Relaxed structures from a DFT study of Mg in place of Al paired with O in place of N at the 180° domain wall on (10-10) in wurtzite AlN

They can include metastable forms and reference structures, such as a clean host or a free molecule. Learned potentials proposed many of the starting structures, and made any amorphous part.

The defect with the wall at one place (Al107MgN107O), relaxed in r2SCAN+rVV10:
216
Lattice="9.9454 0 0 0 9.3111 0 -0.0006 1.5534 24.2525" pbc="T T T"
N 2.712 2.242 0.942
Al 4.632 2.242 0.944
N 7.684 2.242 0.943
Al 9.604 2.242 0.947
N 2.712 5.346 0.943
Al 4.632 5.346 0.946
N 7.683 5.346 0.946
N 2.712 8.45 0.942
Al 4.632 8.45 0.944
N 7.684 8.45 0.943
Al 9.604 8.45 0.947
Al 9.603 5.346 0.952
N 0.242 0.69 1.817
Al 2.13 0.69 1.8
N 5.214 0.69 1.815
Al 7.102 0.69 1.801
N 0.242 3.793 1.818
Al 2.13 3.794 1.801
N 5.214 3.793 1.816
Al 7.102 3.793 1.802
N 0.242 6.899 1.818
Al 2.13 6.898 1.801
N 5.214 6.898 1.816
Al 7.102 6.898 1.802
N 2.72 0.691 3.603
Al 4.617 0.691 3.607
N 7.693 0.691 3.603
Al 9.589 0.691 3.608
N 2.72 3.794 3.603
Al 4.616 3.794 3.607
N 7.693 3.794 3.604
Al 9.589 3.794 3.609
N 2.721 6.898 3.603
Al 4.617 6.898 3.607
N 7.693 6.898 3.604
Al 9.589 6.899 3.609
N 0.234 2.242 4.5
Al 2.13 2.242 4.488
N 5.206 2.242 4.499
Al 7.103 2.242 4.488
N 0.234 5.346 4.499
Al 2.13 5.346 4.487
N 5.206 5.346 4.498
Al 7.103 5.346 4.488
N 0.234 8.45 4.499
Al 2.13 8.45 4.488
N 5.206 8.45 4.498
Al 7.102 8.45 4.488
N 2.727 2.242 6.286
Al 4.614 2.242 6.294
N 7.699 2.242 6.286
Al 9.587 2.242 6.294
N 2.727 5.346 6.286
Al 4.614 5.346 6.294
N 7.7 5.346 6.286
Al 9.587 5.346 6.294
N 2.727 8.45 6.286
Al 4.614 8.45 6.294
N 7.699 8.45 6.286
Al 9.587 8.45 6.294
Al 2.144 0.69 7.15
Al 7.116 0.691 7.149
Al 2.144 3.795 7.15
Al 7.116 3.795 7.149
Al 7.115 6.898 7.149
N 0.224 0.69 7.159
N 5.196 0.691 7.16
N 0.224 3.795 7.158
N 5.196 3.794 7.159
N 0.224 6.898 7.159
Al 2.144 6.898 7.15
N 5.195 6.898 7.159
Al 0.323 0.69 9.032
N 2.242 0.69 9.031
Al 5.296 0.69 9.034
N 7.215 0.69 9.03
Al 0.323 3.796 9.031
N 2.242 3.795 9.031
Al 5.295 3.795 9.034
N 7.215 3.795 9.03
Al 0.323 6.898 9.032
N 2.242 6.898 9.032
Al 5.295 6.898 9.033
N 7.215 6.898 9.029
Al 2.827 2.243 9.889
N 4.714 2.243 9.905
Al 7.796 2.243 9.888
N 9.684 2.243 9.9
Al 2.825 5.346 9.893
N 4.712 5.347 9.904
Al 7.796 5.348 9.889
N 9.685 5.347 9.903
Al 2.825 8.45 9.893
N 4.712 8.45 9.904
Al 7.796 8.449 9.889
N 9.685 8.449 9.903
Al 0.345 2.243 11.683
N 2.237 2.243 11.69
Al 5.311 2.243 11.696
N 7.207 2.243 11.69
N 2.235 5.346 11.695
Al 5.311 5.349 11.695
N 7.207 5.348 11.69
Al 0.341 5.352 11.69
Al 0.341 8.444 11.69
Al 5.311 8.448 11.696
N 7.207 8.448 11.69
N 2.235 8.451 11.695
Al 2.824 3.793 12.586
N 4.722 3.796 12.588
Al 7.793 3.797 12.575
N 9.693 3.792 12.577
Al 2.822 6.898 12.591
N 4.721 6.898 12.589
Al 7.794 6.898 12.588
N 9.694 6.898 12.592
Al 2.824 10.004 12.586
N 4.722 10.001 12.588
Al 7.793 9.999 12.574
N 9.694 10.004 12.577
Al 0.344 3.83 14.344
Al 0.344 9.967 14.344
N 2.221 3.78 14.383
Al 5.319 3.804 14.377
N 7.225 3.8 14.373
Al 0.337 6.899 14.389
N 2.232 6.899 14.382
Al 5.308 6.899 14.385
N 7.21 6.898 14.378
N 2.221 10.018 14.383
Al 5.319 9.993 14.377
N 7.225 9.997 14.373
O 9.634 2.243 15.121
Al 2.868 2.243 15.29
N 4.766 2.243 15.259
Al 7.728 2.243 15.266
Al 2.82 5.345 15.288
N 4.719 5.344 15.272
N 9.695 5.331 15.279
Al 7.793 5.353 15.289
Al 7.793 8.444 15.289
Al 2.82 8.453 15.288
N 4.719 8.453 15.272
N 9.695 8.466 15.279
Mg 0.328 2.244 17.102
N 2.351 2.243 17.052
Al 5.309 2.243 17.082
N 7.24 2.243 17.061
Al 0.34 5.35 17.098
N 2.241 5.348 17.07
Al 5.307 5.351 17.077
N 7.195 5.356 17.062
Al 0.339 8.448 17.098
N 2.241 8.45 17.07
Al 5.307 8.447 17.077
N 7.196 8.442 17.062
Al 2.836 3.787 17.965
N 4.743 3.802 17.973
Al 7.802 3.816 17.983
N 9.653 3.895 18.019
Al 2.821 6.899 17.973
N 4.717 6.899 17.969
Al 7.801 6.899 17.969
N 9.695 6.899 17.965
N 9.653 9.903 18.019
Al 2.836 10.011 17.965
N 4.743 9.995 17.973
Al 7.802 9.982 17.983
Al 0.328 3.809 19.763
N 2.236 3.797 19.758
Al 5.307 3.797 19.771
N 7.198 3.795 19.772
Al 0.328 6.899 19.768
N 2.23 6.899 19.761
Al 5.308 6.899 19.765
N 7.208 6.899 19.76
Al 0.328 9.989 19.763
N 2.236 10.001 19.758
Al 5.307 10.001 19.771
N 7.198 10.003 19.772
Al 2.818 2.244 20.648
N 4.715 2.243 20.66
Al 7.801 2.243 20.652
N 9.695 2.244 20.659
Al 2.821 5.347 20.652
Al 7.802 5.347 20.656
N 4.718 5.35 20.661
N 9.694 5.356 20.68
N 4.718 8.448 20.661
N 9.694 8.442 20.68
Al 2.821 8.451 20.652
Al 7.802 8.451 20.656
N 2.226 2.244 22.447
N 7.199 2.244 22.45
N 2.228 5.348 22.45
N 2.228 8.45 22.45
Al 0.338 2.244 22.454
Al 5.311 2.244 22.455
Al 0.34 5.35 22.466
Al 5.311 5.348 22.458
N 7.198 5.349 22.451
Al 0.34 8.448 22.466
N 7.198 8.45 22.451
Al 5.311 8.45 22.458
Al 2.81 3.795 23.312
N 4.73 3.795 23.322
Al 7.784 3.795 23.314
N 9.703 3.794 23.326
Al 2.812 6.899 23.315
N 4.73 6.899 23.324
Al 7.785 6.899 23.317
N 9.705 6.899 23.335
Al 2.81 10.004 23.312
N 4.73 10.003 23.322
Al 7.784 10.003 23.314
N 9.703 10.004 23.326

The defect with the wall at one place (Al107MgN107O), relaxed in r2SCAN+rVV10:
216
Lattice="9.9454 0 0 0 9.3111 0 -0.0006 1.5534 24.2525" pbc="T T T"
N 2.725 2.241 0.937
Al 4.645 2.241 0.941
N 7.698 2.241 0.94
Al 9.617 2.241 0.94
N 2.725 5.344 0.938
Al 4.644 5.344 0.942
N 7.697 5.344 0.939
Al 9.617 5.343 0.94
N 2.725 8.449 0.938
Al 4.644 8.449 0.942
N 7.698 8.449 0.939
Al 9.617 8.449 0.939
N 0.255 0.69 1.811
Al 2.144 0.69 1.797
N 5.227 0.689 1.812
Al 7.115 0.689 1.8
N 0.255 3.792 1.811
Al 2.144 3.792 1.797
N 5.227 3.792 1.812
Al 7.115 3.793 1.8
N 0.256 6.896 1.808
Al 2.144 6.896 1.795
N 5.226 6.896 1.812
Al 7.113 6.896 1.797
N 2.733 0.691 3.598
Al 4.629 0.692 3.603
N 7.705 0.688 3.603
Al 9.598 0.695 3.598
N 2.733 3.791 3.598
Al 4.629 3.79 3.604
N 7.705 3.794 3.603
Al 9.598 3.787 3.598
N 2.732 6.897 3.598
Al 4.629 6.897 3.604
N 7.703 6.897 3.598
Al 9.595 6.897 3.591
N 0.245 2.241 4.5
Al 2.146 2.241 4.495
N 5.218 2.241 4.497
Al 7.117 2.241 4.499
N 0.246 5.347 4.485
Al 2.147 5.342 4.482
N 5.217 5.343 4.496
Al 7.116 5.347 4.494
N 0.246 8.446 4.485
N 5.217 8.45 4.496
Al 7.116 8.446 4.494
Al 2.147 8.451 4.482
N 2.73 2.241 6.286
Al 4.631 2.241 6.293
N 7.707 2.241 6.29
Al 9.602 2.241 6.297
N 2.714 5.34 6.281
Al 4.62 5.336 6.285
Al 9.595 5.309 6.252
N 7.718 5.36 6.291
N 7.718 8.433 6.291
N 2.714 8.454 6.281
Al 4.62 8.457 6.285
Al 9.595 8.484 6.252
O 0.305 6.897 7.029
N 0.244 0.674 7.187
Al 2.146 0.695 7.197
N 5.221 0.686 7.18
Al 7.119 0.687 7.196
N 0.244 3.809 7.187
Al 2.146 3.787 7.197
N 5.221 3.796 7.18
Al 7.119 3.795 7.196
Al 2.212 6.897 7.174
N 5.174 6.897 7.168
Al 7.072 6.897 7.199
N 2.744 0.698 8.971
Al 4.632 0.694 8.985
N 7.698 0.69 8.978
Al 9.6 0.692 9.006
N 2.744 3.785 8.971
Al 4.632 3.789 8.985
N 7.698 3.793 8.978
Al 9.6 3.791 9.006
N 2.7 6.897 8.969
Al 4.63 6.897 8.99
N 7.588 6.897 8.96
Mg 9.612 6.897 9.009
N 0.244 2.241 9.873
Al 2.138 2.241 9.877
N 5.223 2.241 9.877
Al 7.118 2.241 9.881
N 0.286 5.245 9.927
Al 2.138 5.325 9.891
N 5.197 5.338 9.881
Al 7.103 5.353 9.873
Al 7.103 8.441 9.873
N 0.286 8.549 9.927
Al 2.138 8.47 9.891
N 5.197 8.456 9.881
N 2.731 2.242 11.668
Al 4.631 2.242 11.673
N 7.709 2.242 11.669
Al 9.611 2.242 11.676
N 2.741 5.345 11.68
Al 4.632 5.344 11.68
N 7.704 5.344 11.666
Al 9.611 5.332 11.671
N 2.741 8.449 11.68
Al 4.632 8.451 11.68
N 7.704 8.451 11.666
Al 9.611 8.463 11.671
N 0.245 3.785 12.588
Al 2.137 3.794 12.564
N 5.221 3.79 12.569
Al 7.118 3.794 12.56
N 0.244 6.897 12.566
Al 2.138 6.897 12.56
N 5.224 6.897 12.568
Al 7.12 6.897 12.556
N 0.245 10.009 12.588
Al 2.137 10.001 12.564
N 5.221 10.004 12.569
Al 7.118 10 12.56
N 2.741 3.792 14.359
Al 4.628 3.793 14.366
N 7.711 3.793 14.358
Al 9.599 3.791 14.374
N 2.74 6.897 14.357
Al 4.628 6.897 14.363
N 7.713 6.897 14.355
Al 9.601 6.897 14.362
N 2.741 10.002 14.359
Al 4.628 10.002 14.366
N 7.711 10.001 14.358
Al 9.599 10.004 14.374
N 0.234 2.242 15.243
Al 2.154 2.242 15.225
N 5.209 2.242 15.232
Al 7.128 2.242 15.223
N 0.235 5.346 15.233
Al 2.155 5.345 15.222
N 5.209 5.346 15.23
Al 7.129 5.346 15.22
N 0.235 8.448 15.233
Al 2.155 8.449 15.222
N 5.209 8.449 15.23
Al 7.129 8.448 15.22
Al 0.336 2.242 17.112
N 2.256 2.242 17.106
Al 5.308 2.242 17.107
N 7.227 2.242 17.104
Al 0.335 5.346 17.107
N 2.255 5.346 17.103
Al 5.308 5.346 17.105
N 7.228 5.346 17.102
Al 0.335 8.449 17.107
N 2.255 8.45 17.103
Al 5.308 8.449 17.105
N 7.228 8.449 17.102
Al 2.838 3.794 17.962
N 4.725 3.794 17.976
Al 7.81 3.794 17.961
N 9.697 3.795 17.979
Al 2.838 6.898 17.961
N 4.725 6.897 17.976
Al 7.81 6.897 17.961
N 9.697 6.897 17.978
Al 2.838 10.001 17.962
N 4.725 10.001 17.976
Al 7.81 10.001 17.961
N 9.697 10 17.979
Al 0.35 3.795 19.769
N 2.247 3.794 19.764
Al 5.323 3.794 19.768
N 7.219 3.794 19.764
Al 0.35 6.898 19.768
N 2.247 6.898 19.764
Al 5.323 6.898 19.767
N 7.219 6.898 19.764
Al 0.35 10.001 19.769
N 2.247 10.001 19.765
Al 5.323 10.001 19.768
N 7.219 10.001 19.764
Al 2.837 2.242 20.648
Al 7.809 2.242 20.648
Al 2.837 5.346 20.648
Al 7.81 5.346 20.648
Al 2.837 8.449 20.648
Al 7.809 8.449 20.648
N 4.733 2.242 20.659
N 9.706 2.242 20.659
N 4.733 5.346 20.659
N 9.706 5.346 20.66
N 4.733 8.449 20.659
N 9.706 8.449 20.66
N 2.24 2.242 22.446
N 7.213 2.242 22.447
N 2.24 5.346 22.446
N 7.212 5.346 22.447
N 2.24 8.45 22.447
N 7.212 8.45 22.447
Al 0.352 2.242 22.454
Al 5.325 2.242 22.454
Al 0.352 5.346 22.454
Al 5.325 5.346 22.454
Al 0.352 8.45 22.455
Al 5.325 8.45 22.454
Al 2.824 3.794 23.309
N 4.744 3.794 23.319
Al 7.795 3.794 23.311
N 9.715 3.794 23.319
Al 2.824 6.898 23.31
N 4.744 6.898 23.32
Al 7.795 6.898 23.31
N 9.716 6.897 23.319
Al 2.824 10.002 23.31
N 4.744 10.002 23.32
Al 7.795 10.002 23.31
N 9.716 10.002 23.319

The defect with the wall at one place (Al107MgN107O), relaxed in r2SCAN+rVV10:
216
Lattice="9.9454 0 0 0 9.3111 0 -0.0006 1.5534 24.2525" pbc="T T T"
N 2.715 2.243 0.939
Al 4.634 2.243 0.941
N 7.687 2.243 0.937
Al 9.607 2.243 0.94
N 2.715 5.346 0.939
Al 4.634 5.346 0.941
N 7.687 5.346 0.937
Al 9.607 5.346 0.94
N 2.715 8.45 0.939
Al 4.634 8.45 0.941
N 7.687 8.45 0.938
Al 9.607 8.45 0.941
N 0.245 0.691 1.81
Al 2.132 0.691 1.797
N 5.217 0.691 1.811
Al 7.105 0.691 1.795
N 0.245 3.794 1.81
Al 2.133 3.794 1.797
N 5.217 3.794 1.811
Al 7.104 3.794 1.795
N 0.245 6.898 1.81
Al 2.133 6.898 1.797
N 5.217 6.898 1.811
Al 7.105 6.898 1.795
N 2.723 0.691 3.599
Al 4.619 0.691 3.603
N 7.696 0.691 3.597
Al 9.592 0.692 3.6
N 2.723 3.794 3.6
Al 4.619 3.795 3.603
N 7.696 3.794 3.596
Al 9.592 3.794 3.6
N 2.723 6.897 3.599
Al 4.619 6.898 3.603
N 7.696 6.897 3.597
Al 9.592 6.897 3.6
N 0.237 2.244 4.493
Al 2.134 2.243 4.486
N 5.208 2.243 4.494
Al 7.104 2.244 4.481
N 0.237 5.345 4.493
Al 2.134 5.346 4.486
N 5.208 5.346 4.494
Al 7.104 5.345 4.481
N 5.209 8.45 4.494
N 0.239 8.45 4.489
Al 2.135 8.45 4.482
Al 7.104 8.45 4.479
N 2.729 2.242 6.286
Al 4.618 2.245 6.292
N 7.703 2.245 6.278
Al 9.588 2.249 6.286
N 2.729 5.347 6.286
Al 4.618 5.345 6.292
N 7.703 5.344 6.278
Al 9.588 5.34 6.286
N 2.733 8.45 6.281
Al 4.622 8.45 6.292
N 7.702 8.45 6.276
Al 9.587 8.45 6.277
N 0.223 0.689 7.145
Al 2.151 0.687 7.147
Al 7.122 0.694 7.138
Al 7.118 3.795 7.15
N 0.223 6.9 7.145
Al 2.151 6.902 7.147
Al 7.122 6.896 7.138
N 5.204 0.693 7.154
N 0.224 3.795 7.161
Al 2.146 3.795 7.156
N 5.199 3.795 7.156
N 5.204 6.896 7.153
Al 0.321 0.726 9.001
N 2.219 0.676 9.035
Al 5.309 0.7 9.03
N 7.239 0.696 9.017
Al 0.322 3.795 9.044
N 2.239 3.795 9.033
Al 5.293 3.795 9.036
N 7.217 3.795 9.025
Al 0.321 6.863 9
N 2.219 6.913 9.035
Al 5.309 6.89 9.03
N 7.239 6.893 9.017
O 9.622 8.45 9.742
Al 2.818 2.239 9.905
N 4.709 2.239 9.897
N 9.683 2.231 9.908
Al 7.793 2.251 9.906
Al 7.793 5.339 9.906
Al 2.818 5.35 9.905
N 4.709 5.351 9.897
N 9.683 5.359 9.908
Al 2.863 8.45 9.908
N 4.754 8.45 9.883
Al 7.729 8.45 9.884
Al 0.34 2.247 11.728
N 2.239 2.244 11.694
Al 5.307 2.247 11.705
N 7.192 2.252 11.685
Al 0.34 5.343 11.728
N 2.239 5.346 11.694
Al 5.306 5.343 11.705
N 7.192 5.338 11.685
Mg 0.331 8.451 11.732
N 2.351 8.451 11.677
Al 5.307 8.45 11.709
N 7.236 8.45 11.683
Al 2.817 3.795 12.595
N 4.713 3.795 12.592
Al 7.796 3.795 12.592
N 9.692 3.795 12.59
N 9.649 6.799 12.642
Al 2.832 6.907 12.588
N 4.74 6.891 12.596
Al 7.797 6.878 12.605
Al 2.832 9.994 12.588
N 4.74 10.01 12.596
Al 7.797 10.023 12.606
N 9.649 10.102 12.642
Al 0.327 3.795 14.391
N 2.227 3.795 14.385
Al 5.306 3.795 14.387
N 7.205 3.795 14.383
Al 0.326 6.886 14.386
N 2.233 6.897 14.382
Al 5.306 6.897 14.394
N 7.195 6.899 14.395
Al 0.326 10.016 14.386
N 2.233 10.004 14.382
Al 5.306 10.004 14.394
N 7.195 10.002 14.395
Al 2.816 2.243 15.281
N 4.714 2.246 15.284
Al 7.796 2.243 15.285
N 9.69 2.252 15.303
Al 2.816 5.348 15.28
N 4.715 5.344 15.284
Al 7.796 5.347 15.285
N 9.69 5.339 15.303
Al 2.813 8.451 15.277
N 4.712 8.451 15.283
Al 7.795 8.451 15.281
N 9.692 8.451 15.282
Al 0.334 2.246 17.083
N 2.233 2.244 17.077
Al 5.305 2.244 17.074
N 7.202 2.245 17.077
Al 0.334 5.345 17.083
N 2.233 5.347 17.077
Al 5.305 5.346 17.074
N 7.202 5.346 17.078
Al 0.332 8.451 17.071
N 2.231 8.451 17.074
Al 5.306 8.451 17.072
N 7.204 8.451 17.076
Al 2.822 3.795 17.969
N 4.718 3.795 17.973
Al 7.794 3.795 17.97
N 9.691 3.795 17.983
Al 2.821 6.9 17.966
N 4.718 6.899 17.971
Al 7.794 6.899 17.967
N 9.691 6.9 17.974
Al 2.821 10.002 17.966
N 4.718 10.002 17.971
Al 7.794 10.003 17.967
N 9.691 10.002 17.974
Al 0.335 3.795 19.767
N 2.234 3.796 19.765
Al 5.307 3.795 19.762
N 7.205 3.795 19.765
Al 0.334 6.9 19.762
N 2.234 6.899 19.763
Al 5.307 6.899 19.761
N 7.206 6.899 19.763
Al 0.334 10.002 19.762
N 2.233 10.003 19.763
Al 5.307 10.003 19.761
N 7.206 10.003 19.763
Al 2.826 2.243 20.649
Al 7.798 2.243 20.65
Al 2.826 5.348 20.649
Al 7.798 5.348 20.649
Al 2.826 8.451 20.649
Al 7.798 8.451 20.649
N 4.721 2.243 20.658
N 9.693 2.242 20.661
N 4.721 5.348 20.658
N 9.693 5.348 20.661
N 4.721 8.451 20.658
N 9.693 8.451 20.66
N 2.228 2.244 22.447
N 7.201 2.244 22.446
N 2.228 5.348 22.446
N 7.201 5.348 22.446
N 2.228 8.451 22.446
N 7.201 8.451 22.446
Al 0.341 2.243 22.454
Al 5.313 2.244 22.453
Al 0.341 5.348 22.454
Al 5.313 5.348 22.453
Al 0.341 8.451 22.453
Al 5.313 8.451 22.452
Al 2.812 3.796 23.31
N 4.732 3.796 23.319
Al 7.785 3.796 23.309
N 9.705 3.796 23.319
Al 2.812 6.899 23.31
N 4.732 6.899 23.319
Al 7.785 6.9 23.309
N 9.705 6.9 23.319
Al 2.812 10.003 23.31
N 4.732 10.003 23.319
Al 7.785 10.003 23.31
N 9.705 10.003 23.32

The defect with the wall at one place (Al107MgN107O), relaxed in r2SCAN+rVV10:
216
Lattice="9.9454 0 0 0 9.3111 0 -0.0006 1.5534 24.2525" pbc="T T T"
N 2.716 2.242 0.938
Al 4.636 2.242 0.94
N 7.689 2.242 0.94
Al 9.608 2.242 0.94
N 2.716 5.346 0.938
Al 4.636 5.346 0.94
N 7.689 5.346 0.94
Al 9.608 5.346 0.94
N 2.716 8.449 0.938
Al 4.636 8.449 0.941
N 7.689 8.449 0.94
Al 9.608 8.449 0.941
N 0.247 0.691 1.81
Al 2.135 0.691 1.796
N 5.219 0.69 1.811
Al 7.107 0.691 1.799
N 0.247 3.794 1.81
Al 2.135 3.794 1.796
N 5.219 3.794 1.812
Al 7.107 3.794 1.799
N 0.247 6.897 1.81
Al 2.135 6.897 1.796
N 5.219 6.897 1.812
Al 7.107 6.897 1.799
N 2.726 0.691 3.597
Al 4.622 0.691 3.602
N 7.699 0.691 3.601
Al 9.594 0.692 3.598
N 2.727 3.794 3.597
Al 4.622 3.794 3.602
N 7.699 3.794 3.602
Al 9.593 3.794 3.599
N 2.726 6.897 3.597
Al 4.622 6.897 3.602
N 7.699 6.897 3.601
Al 9.594 6.896 3.599
N 0.24 2.243 4.492
Al 2.14 2.244 4.486
N 5.213 2.242 4.495
Al 7.111 2.242 4.492
N 0.24 5.345 4.492
Al 2.14 5.345 4.486
N 5.213 5.346 4.495
Al 7.111 5.346 4.492
N 0.241 8.45 4.487
Al 2.141 8.45 4.484
N 5.213 8.45 4.494
Al 7.11 8.45 4.488
N 2.728 2.244 6.282
Al 4.627 2.244 6.287
N 7.7 2.241 6.291
Al 9.597 2.249 6.279
N 2.728 5.344 6.282
Al 4.627 5.344 6.287
N 7.7 5.347 6.291
Al 9.597 5.339 6.279
N 2.728 8.45 6.28
Al 4.628 8.45 6.286
N 7.699 8.45 6.286
Al 9.595 8.45 6.27
N 0.242 0.689 7.165
Al 2.14 0.692 7.162
N 5.214 0.69 7.183
Al 7.108 0.688 7.178
N 0.239 3.794 7.185
Al 2.136 3.794 7.176
N 5.213 3.794 7.182
Al 7.108 3.794 7.183
N 0.242 6.899 7.165
Al 2.14 6.896 7.162
N 5.214 6.898 7.183
Al 7.108 6.9 7.178
Al 9.596 0.724 8.936
Al 9.596 6.864 8.936
N 2.721 0.694 8.957
Al 4.616 0.696 8.978
N 7.725 0.676 8.981
N 2.729 3.794 8.969
Al 4.619 3.794 8.982
N 7.709 3.794 8.976
Al 9.596 3.794 8.989
N 2.721 6.895 8.957
Al 4.616 6.892 8.978
N 7.725 6.913 8.981
O 0.286 8.45 9.678
N 0.234 2.226 9.844
Al 2.154 2.245 9.85
N 5.198 2.24 9.839
Al 2.154 5.344 9.85
N 5.198 5.349 9.839
N 0.234 5.363 9.844
Al 2.234 8.45 9.847
N 5.187 8.45 9.841
Al 7.12 2.242 9.855
Al 7.12 5.346 9.855
Al 7.093 8.45 9.855
Al 0.324 2.247 11.749
N 2.249 2.246 11.714
Al 5.288 2.245 11.732
N 7.196 2.251 11.719
Al 0.324 5.342 11.749
N 2.249 5.343 11.714
Al 5.288 5.344 11.732
N 7.196 5.338 11.719
Mg 0.258 8.45 11.741
N 2.326 8.45 11.662
Al 5.277 8.45 11.738
N 7.224 8.45 11.721
Al 2.82 3.795 12.592
N 4.704 3.795 12.597
Al 7.798 3.795 12.588
N 9.683 3.795 12.59
N 9.638 6.794 12.649
Al 2.818 6.907 12.575
N 4.713 6.892 12.601
Al 7.791 6.879 12.604
Al 2.818 9.993 12.575
N 4.713 10.008 12.601
Al 7.791 10.021 12.604
N 9.638 10.106 12.649
Al 0.323 3.795 14.395
N 2.222 3.795 14.384
Al 5.305 3.795 14.393
N 7.202 3.795 14.386
Al 0.321 6.886 14.39
N 2.226 6.899 14.377
Al 5.298 6.897 14.398
N 7.186 6.898 14.399
Al 0.321 10.015 14.39
N 2.225 10.001 14.377
Al 5.298 10.003 14.398
N 7.186 10.003 14.399
Al 2.808 2.241 15.277
N 4.708 2.246 15.285
Al 7.789 2.243 15.285
N 9.685 2.251 15.305
Al 2.808 5.348 15.277
N 4.708 5.343 15.285
Al 7.789 5.347 15.285
N 9.685 5.338 15.305
Al 2.805 8.45 15.275
N 4.704 8.45 15.284
Al 7.785 8.45 15.281
N 9.684 8.45 15.283
Al 0.33 2.246 17.084
N 2.228 2.243 17.076
Al 5.301 2.244 17.075
N 7.198 2.244 17.079
Al 0.33 5.344 17.084
N 2.228 5.347 17.076
Al 5.301 5.346 17.075
N 7.198 5.345 17.079
Al 0.327 8.45 17.072
N 2.225 8.45 17.073
Al 5.301 8.45 17.073
N 7.199 8.45 17.078
Al 2.818 3.795 17.967
N 4.714 3.795 17.973
Al 7.79 3.795 17.971
N 9.687 3.795 17.983
Al 2.816 6.899 17.965
N 4.714 6.899 17.971
Al 7.789 6.899 17.968
N 9.687 6.899 17.975
Al 2.816 10.002 17.965
N 4.714 10.002 17.971
Al 7.789 10.003 17.968
N 9.687 10.002 17.975
Al 0.332 3.795 19.768
N 2.231 3.795 19.764
Al 5.304 3.795 19.762
N 7.203 3.795 19.766
Al 0.332 6.9 19.763
N 2.231 6.899 19.762
Al 5.304 6.899 19.761
N 7.203 6.899 19.764
Al 0.332 10.002 19.763
N 2.231 10.002 19.762
Al 5.304 10.002 19.761
N 7.203 10.003 19.764
Al 2.824 2.243 20.649
Al 2.824 5.347 20.649
Al 2.824 8.451 20.648
Al 7.796 8.451 20.65
N 4.718 2.243 20.659
Al 7.796 2.243 20.651
N 9.691 2.242 20.661
N 4.718 5.347 20.658
Al 7.796 5.347 20.65
N 9.691 5.348 20.661
N 4.718 8.451 20.658
N 9.691 8.451 20.66
N 2.228 2.243 22.446
N 7.2 2.243 22.448
N 2.228 5.347 22.446
N 7.2 5.347 22.448
N 2.228 8.451 22.446
N 7.2 8.451 22.447
Al 0.34 2.243 22.454
Al 5.312 2.243 22.453
Al 0.34 5.348 22.454
Al 5.312 5.347 22.452
Al 0.34 8.451 22.453
Al 5.312 8.451 22.452
Al 2.813 3.795 23.309
N 4.732 3.795 23.319
Al 7.784 3.795 23.311
N 9.704 3.795 23.319
Al 2.813 6.899 23.309
N 4.732 6.899 23.319
Al 7.784 6.899 23.311
N 9.704 6.899 23.319
Al 2.812 10.003 23.31
N 4.732 10.002 23.319
Al 7.784 10.003 23.311
N 9.704 10.002 23.32
